Relaxed structures from a DFT study of these cases:
- (cyclopentadienyl)tris(dimethylamido)hafnium adsorbed on a full inhibitor layer of aniline (bound by aniline → C6H6N* + ½ H2; 2.0 per nm²), less one molecule per cell, on bare W(110)
- the reaction HfCp(NMe2)3 → C11H22HfN3* + H* (by C-H scission; HfCp(NMe2)3 = (cyclopentadienyl)tris(dimethylamido)hafnium) at a full inhibitor layer of aniline (bound by aniline → C6H6N* + ½ H2; 2.0 per nm²), less one molecule per cell, on bare W(110)
- the reaction HfCp(NMe2)3 → C11H22HfN3* + H* (by C-H scission; HfCp(NMe2)3 = (cyclopentadienyl)tris(dimethylamido)hafnium) at a full inhibitor layer of aniline (bound by aniline → C6H6N* + ½ H2; 2.0 per nm²) on bare W(110)
- (cyclopentadienyl)tris(dimethylamido)hafnium adsorbed on a full inhibitor layer of aniline (bound by aniline → C6H6N* + ½ H2; 2.0 per nm²) on bare W(110)

They can include metastable forms and reference structures, such as a clean host or a free molecule. Learned potentials proposed many of the starting structures, and made any amorphous part.

A slab (C12H12N2W84), relaxed in r2SCAN+rVV10 with the first 42 atoms held:
110
Lattice="12.9382 0 0 -5.9863 11.47 0 0 0 22.5" pbc="T T F"
W 3.862 0.273 6
W 11.586 0.819 6
W 6.373 1.365 6
W 1.159 1.912 6
W 8.883 2.458 6
W 3.669 3.004 6
W -1.545 3.55 6
W 6.179 4.096 6
W 0.965 4.643 6
W 8.69 5.189 6
W 3.476 5.735 6
W -1.738 6.281 6
W 5.986 6.827 6
W 0.772 7.374 6
W 8.497 7.92 6
W 3.283 8.466 6
W -1.931 9.012 6
W 5.793 9.558 6
W 0.579 10.104 6
W -4.635 10.651 6
W 3.09 11.197 6
W 0 0 8.235
W 7.724 0.546 8.235
W 2.51 1.092 8.235
W 10.235 1.639 8.235
W 5.021 2.185 8.235
W -0.193 2.731 8.235
W 7.531 3.277 8.235
W 2.317 3.823 8.235
W 10.042 4.37 8.235
W 4.828 4.916 8.235
W -0.386 5.462 8.235
W 7.338 6.008 8.235
W 2.124 6.554 8.235
W -3.09 7.101 8.235
W 4.635 7.647 8.235
W -0.579 8.193 8.235
W 7.145 8.739 8.235
W 1.931 9.285 8.235
W -3.283 9.832 8.235
W 4.441 10.378 8.235
W -0.772 10.924 8.235
W 6.389 1.342 10.432
W 8.872 2.477 10.442
W 0.766 7.379 10.448
W 3.866 0.288 10.492
W 11.595 0.82 10.48
W 1.168 1.899 10.503
W 3.685 3.006 10.482
W -1.571 3.539 10.473
W 6.178 4.081 10.463
W 0.937 4.641 10.451
W 8.69 5.2 10.468
W 3.464 5.739 10.46
W -1.747 6.274 10.473
W 5.971 6.817 10.485
W 8.496 7.917 10.47
W 3.288 8.47 10.488
W -1.932 9.013 10.472
W 5.798 9.569 10.498
W 0.585 10.095 10.464
W -4.617 10.663 10.482
W 3.102 11.203 10.474
W 7.689 0.528 12.606
W 7.475 3.275 12.551
W -0.415 5.449 12.596
W 7.376 5.992 12.617
W -3.075 7.094 12.644
W -0.575 8.184 12.613
W 7.192 8.681 12.616
W 1.943 9.3 12.63
W -3.253 9.835 12.621
W -0.747 10.891 12.617
W 2.599 1.084 12.74
W 10.16 1.648 12.672
W 5.053 2.161 12.672
W -0.208 2.701 12.743
W 2.215 3.868 12.666
W 10.092 4.392 12.723
W 4.809 4.915 12.728
W 2.107 6.588 12.689
W 4.693 7.621 12.68
W 4.453 10.361 12.708
W -5.95 11.435 12.769
N 3.933 2.263 14.428
N 9.998 3.075 14.431
C 3.646 3.684 14.577
C 10.969 2.084 14.696
C 4.176 6.098 14.736
C 5.465 11.101 14.742
C 10.462 0.716 14.771
C 2.234 3.963 14.818
C 1.806 5.351 14.811
C 0.345 1.295 14.885
C -0.565 2.442 14.887
H 9.138 2.912 14.948
C 4.644 4.715 14.88
C 2.743 6.43 14.861
C 6.856 11.409 14.985
H 4.861 6.855 15.134
H 5.144 10.121 15.108
H 1.361 1.468 15.226
H 0.801 5.54 15.185
H 9.537 0.543 15.314
H 4.177 1.77 15.283
H 1.698 3.267 15.447
H 5.551 4.481 15.422
H 2.474 7.319 15.42
H -5.427 10.673 15.431
H -0.353 3.284 15.541

A slab (C23H35HfN5W84), relaxed in r2SCAN+rVV10 with the first 42 atoms held:
148
Lattice="12.9382 0 0 -5.9863 11.47 0 0 0 27.5" pbc="T T F"
W 3.862 0.273 6
W 11.586 0.819 6
W 6.373 1.365 6
W 1.159 1.912 6
W 8.883 2.458 6
W 3.669 3.004 6
W -1.545 3.55 6
W 6.179 4.096 6
W 0.965 4.643 6
W 8.69 5.189 6
W 3.476 5.735 6
W -1.738 6.281 6
W 5.986 6.827 6
W 0.772 7.374 6
W 8.497 7.92 6
W 3.283 8.466 6
W -1.931 9.012 6
W 5.793 9.558 6
W 0.579 10.104 6
W -4.635 10.651 6
W 3.09 11.197 6
W 0 0 8.235
W 7.724 0.546 8.235
W 2.51 1.092 8.235
W 10.235 1.639 8.235
W 5.021 2.185 8.235
W -0.193 2.731 8.235
W 7.531 3.277 8.235
W 2.317 3.823 8.235
W 10.042 4.37 8.235
W 4.828 4.916 8.235
W -0.386 5.462 8.235
W 7.338 6.008 8.235
W 2.124 6.554 8.235
W -3.09 7.101 8.235
W 4.635 7.647 8.235
W -0.579 8.193 8.235
W 7.145 8.739 8.235
W 1.931 9.285 8.235
W -3.283 9.832 8.235
W 4.441 10.378 8.235
W -0.772 10.924 8.235
W 6.366 1.344 10.44
W 6.183 4.082 10.447
W 0.936 4.637 10.446
W 0.785 7.401 10.448
W 3.851 0.289 10.461
W 11.588 0.824 10.483
W 1.166 1.911 10.502
W 8.852 2.452 10.465
W 3.68 3.02 10.499
W -1.581 3.543 10.474
W 8.706 5.22 10.476
W 3.468 5.735 10.471
W -1.739 6.279 10.48
W 5.973 6.817 10.478
W 8.505 7.917 10.467
W 3.313 8.483 10.461
W -1.944 8.998 10.47
W 5.808 9.577 10.498
W 0.58 10.109 10.473
W -4.623 10.664 10.461
W 3.092 11.197 10.523
W 7.486 3.268 12.536
W 5.032 2.189 12.63
W -0.448 5.448 12.602
W 7.364 5.998 12.605
W 2.124 6.588 12.582
W 4.679 7.634 12.622
W 7.18 8.696 12.594
W -3.255 9.851 12.584
W -0.734 10.858 12.628
W 2.589 1.069 12.703
W 10.177 1.652 12.7
W -0.173 2.749 12.74
W 2.24 3.929 12.71
W 10.088 4.389 12.705
W -0.6 8.154 12.689
W 1.998 9.263 12.714
W 4.505 10.383 12.737
W -5.916 11.442 12.745
W 7.643 0.592 12.816
W 4.958 4.898 12.797
W -3.095 7.137 12.897
H 0.216 6.812 13.764
N 3.827 1.89 14.365
N 10.107 3.07 14.421
C 0.24 9.487 14.366
C 11.15 2.127 14.628
C 3.843 3.299 14.607
C 2.678 5.458 14.562
C 4.055 6.082 14.557
C 0.233 11.044 14.582
C 5.643 11.143 14.736
C 10.64 0.758 14.752
C 2.582 3.999 14.813
H 4.105 7.159 14.82
C 1.582 9.058 14.839
C 0.507 1.36 14.86
C -0.4 2.5 14.882
C 2.425 10.213 14.922
C 1.622 11.453 14.919
C 0.078 0.005 14.963
H 9.285 2.856 14.98
C 5.102 3.909 14.968
C 5.192 5.314 15.032
H 4.216 1.334 15.122
H 1.91 6.021 15.1
N -3.384 7.178 15.114
H 5.36 10.172 15.147
H 5.47 0.011 15.246
H 1.525 1.553 15.183
H -4.457 8.997 15.179
H 5.935 3.281 15.266
H 7.473 7.552 15.324
H 9.785 0.653 15.409
H 6.066 5.806 15.439
H 1.767 8.125 15.351
H 3.375 10.151 15.434
H -5.246 10.753 15.412
Hf -1.47 8.252 15.468
H -2.868 11.067 15.47
H -0.178 3.312 15.561
H 1.901 3.629 15.575
H -2.659 5.238 15.56
H -0.61 5.197 15.617
C 8.437 7.999 15.617
H 7.739 0.698 15.731
H 8.534 5.406 15.654
C 9.488 5.914 15.865
C -0.266 5.566 16.589
N -0.379 7.004 16.645
C -2.774 10.903 16.552
H 0.778 5.245 16.711
H 8.47 8.083 16.712
N -2.146 9.634 16.82
H 9.556 6.098 16.947
H 3.778 0.273 16.991
H -3.785 10.951 16.985
H -0.854 5.065 17.373
H 1.52 7.286 17.526
C 0.468 7.568 17.681
H 0.419 8.661 17.679
C -2.226 9.333 18.239
H -1.855 8.332 18.456
H -3.268 9.385 18.589
H 0.18 7.219 18.684
H -1.648 10.05 18.842
